Relaxed surfaces of MgIn2As4K2Cs2 (Pban)

Miller indices refer to the conventional cell with roughly a = 12.8 Å, b = 6.7 Å, c = 16.6 Å. A slab's termination, or an adsorbate's site, needn't be the most stable one. Unless it was free, the lattice is the bulk crystal's, which may come from another functional.

A (001) slab (16 As, 8 Cs, 8 In, 8 K and 4 Mg atoms), relaxed in r2SCAN+rVV10:
44
Lattice="6.6658 0 0 0 13.0133 0 0 0 29.8175" pbc="T T F"
Cs 4.834 1.483 8.18
Cs 1.501 5.023 8.18
Cs 5.165 7.99 8.18
Cs 1.832 11.53 8.18
As 1.454 1.758 9.643
As 4.787 4.749 9.643
As 1.879 8.264 9.643
As 5.212 11.256 9.643
Mg 0 0 11.13
In 3.311 3.039 11.136
In 6.644 3.467 11.136
Mg 3.333 6.507 11.13
In 0.022 9.546 11.136
In 3.355 9.974 11.136
As 5.155 1.716 12.621
As 1.822 4.79 12.621
As 4.844 8.223 12.621
As 1.511 11.297 12.621
K 1.734 1.569 13.75
K 5.067 4.937 13.75
K 1.599 8.076 13.75
K 4.932 11.444 13.75
K 4.932 1.569 16.068
K 1.599 4.937 16.068
K 5.067 8.076 16.068
K 1.734 11.444 16.068
As 1.511 1.716 17.196
As 4.844 4.79 17.196
As 1.822 8.223 17.196
As 5.155 11.297 17.196
Mg 0 0 18.688
In 3.355 3.039 18.681
In 0.022 3.467 18.681
Mg 3.333 6.507 18.688
In 6.644 9.546 18.681
In 3.311 9.974 18.681
As 5.212 1.758 20.175
As 1.879 4.749 20.175
As 4.787 8.264 20.175
As 1.454 11.256 20.175
Cs 1.832 1.483 21.638
Cs 5.165 5.023 21.638
Cs 1.501 7.99 21.638
Cs 4.834 11.53 21.638

A (310) slab (48 As, 24 Cs, 24 In, 24 K and 12 Mg atoms), relaxed in r2SCAN+rVV10:
132
Lattice="15.9728 0 0 0 23.8588 0 0 0 26.4237" pbc="T T F"
Cs 10.565 1.86 7.352
Cs 5.408 13.79 7.352
K 1.523 1.377 8.018
K 14.45 13.306 8.018
As 5.087 0.953 8.144
As 10.886 12.883 8.144
As 13.904 0.957 8.413
As 2.069 12.886 8.413
Cs 6.54 8.784 8.75
Cs 9.433 20.713 8.75
As 2.138 8.333 8.819
As 10.527 8.37 8.789
As 5.446 20.3 8.789
As 13.835 20.263 8.819
K 14.773 8.791 9.085
In 11.682 10.606 9.118
K 1.2 20.721 9.085
In 4.291 22.536 9.118
In 3.143 10.622 9.243
In 12.83 22.552 9.243
Cs 6.725 3.943 9.442
Cs 9.248 15.872 9.442
K 14.941 4.012 9.939
Mg 3.476 6.478 9.942
Mg 11.873 6.539 9.948
K 1.032 15.942 9.939
Mg 12.497 18.408 9.942
Mg 4.099 18.468 9.948
As 2.409 4.088 10.24
As 10.865 4.103 10.187
As 5.108 16.032 10.187
As 13.564 16.018 10.24
In 3.929 1.789 10.35
In 12.399 1.826 10.424
In 12.043 13.719 10.35
In 3.574 13.755 10.424
As 5.133 11.581 10.825
As 10.839 23.51 10.825
Cs 8.836 11.483 10.914
Cs 7.137 23.412 10.914
As 13.49 11.492 10.971
As 2.483 23.422 10.971
K 0.741 11.618 11.228
K 15.232 23.547 11.228
As 5.331 6.671 11.811
As 10.642 18.601 11.811
As 13.645 6.693 11.889
K 0.985 7.027 11.941
Cs 9.019 6.985 11.858
As 2.328 18.622 11.889
Cs 6.954 18.914 11.858
K 14.988 18.957 11.941
In 3.948 4.416 12.458
In 12.221 4.444 12.526
In 12.024 16.346 12.458
In 3.752 16.374 12.526
As 5.481 2.215 12.562
As 10.492 14.144 12.562
As 13.763 2.234 12.742
As 2.21 14.164 12.742
Cs 9.326 2.29 12.807
Cs 6.646 14.22 12.807
K 1.359 2.338 12.869
K 14.613 14.268 12.869
Mg 4.016 0 13.212
Mg 12.258 0 13.212
Mg 3.715 11.929 13.212
Mg 11.957 11.929 13.212
Cs 6.646 9.639 13.617
K 14.613 9.591 13.555
K 1.359 21.52 13.555
Cs 9.326 21.569 13.617
As 2.21 9.695 13.682
As 13.763 21.625 13.682
In 3.752 7.485 13.898
As 10.492 9.715 13.862
In 12.221 19.414 13.898
As 5.481 21.644 13.862
In 12.024 7.513 13.966
In 3.948 19.443 13.966
K 14.988 4.902 14.483
As 2.328 5.236 14.534
K 0.985 16.831 14.483
As 13.645 17.166 14.534
Cs 6.954 4.944 14.566
As 10.642 5.258 14.613
Cs 9.019 16.874 14.566
As 5.331 17.188 14.613
K 15.232 0.311 15.195
K 0.741 12.241 15.195
As 2.483 0.437 15.452
Cs 7.137 0.447 15.509
Cs 8.836 12.376 15.509
As 13.49 12.367 15.452
As 10.839 0.349 15.598
As 5.133 12.278 15.598
In 3.574 10.104 16
In 12.399 22.033 16
In 12.043 10.14 16.074
In 3.929 22.069 16.074
As 5.108 7.827 16.237
As 13.564 7.841 16.183
As 2.409 19.771 16.183
As 10.865 19.756 16.237
Mg 4.099 5.39 16.476
Mg 12.497 5.451 16.481
K 1.032 7.917 16.485
Mg 11.873 17.32 16.476
Mg 3.476 17.381 16.481
K 14.941 19.847 16.485
Cs 9.248 7.987 16.982
Cs 6.725 19.916 16.982
In 12.83 1.307 17.181
In 3.143 13.236 17.181
In 4.291 1.323 17.306
K 1.2 3.138 17.339
In 11.682 13.252 17.306
K 14.773 15.067 17.339
As 5.446 3.559 17.635
As 13.835 3.596 17.605
As 2.138 15.526 17.605
As 10.527 15.489 17.635
Cs 9.433 3.146 17.674
Cs 6.54 15.075 17.674
As 2.069 10.973 18.011
As 13.904 22.902 18.011
As 10.886 10.976 18.28
As 5.087 22.905 18.28
K 14.45 10.553 18.406
K 1.523 22.482 18.406
Cs 5.408 10.069 19.072
Cs 10.565 21.999 19.072
